Relaxed structures from a DFT study of a free-standing 0.8 nm diameter [110] nanowire of RuAl (Pm-3m); 16 atoms per repeat

They can include metastable forms, forms that only their symmetry keeps from distorting, and reference structures, such as a clean host or a free molecule. Many lattices were held, and may come from another functional.

A wire (8 Al and 8 Ru atoms), relaxed in PBEsol:
16
Lattice="4.2186 0 0 0 18 0 0 -9 15.5885" pbc="T F F"
Al 2.109 3.503 5.015
Al 0 5.497 5.015
Ru 0 3.36 6.26
Ru 2.109 5.64 6.26
Ru 2.109 1.487 6.526
Ru 0 7.513 6.526
Al 0 1.267 7.794
Al 2.109 3.61 7.794
Al 0 5.39 7.794
Al 2.109 7.733 7.794
Ru 2.109 1.487 9.062
Ru 0 7.513 9.062
Ru 0 3.36 9.328
Ru 2.109 5.64 9.328
Al 2.109 3.503 10.573
Al 0 5.497 10.573

A wire (8 Al and 8 Ru atoms), relaxed in r2SCAN:
16
Lattice="4.2186 0 0 0 18 0 0 -9 15.5885" pbc="T F F"
Al 2.109 3.452 5.037
Al 0 5.548 5.037
Ru 0.001 3.392 6.244
Ru 2.109 5.608 6.245
Ru 2.109 1.411 6.517
Ru 0 7.589 6.518
Al 0 1.402 7.794
Al 2.109 3.566 7.794
Al 0 5.435 7.794
Al 2.109 7.598 7.795
Ru 2.109 1.411 9.071
Ru 0 7.589 9.071
Ru 0.001 3.391 9.344
Ru 2.109 5.609 9.344
Al 2.109 3.452 10.551
Al 0 5.548 10.551

A wire (8 Al and 8 Ru atoms, net moment 7.2 μB), relaxed in r2SCAN:
16
Lattice="4.2186 0 0 0 18 0 0 -9 15.5885" pbc="T F F"
Al 2.109 3.484 5.016
Al 0 5.517 5.016
Ru 0 3.367 6.263
Ru 2.109 5.633 6.263
Ru 2.11 1.414 6.505
Ru 0 7.586 6.506
Al 0 1.32 7.794
Al 2.109 3.604 7.794
Al 0 5.396 7.794
Al 2.11 7.68 7.795
Ru 2.11 1.414 9.082
Ru 0 7.586 9.083
Ru 0 3.367 9.325
Ru 2.109 5.633 9.326
Al 2.109 3.483 10.572
Al 0.001 5.516 10.573
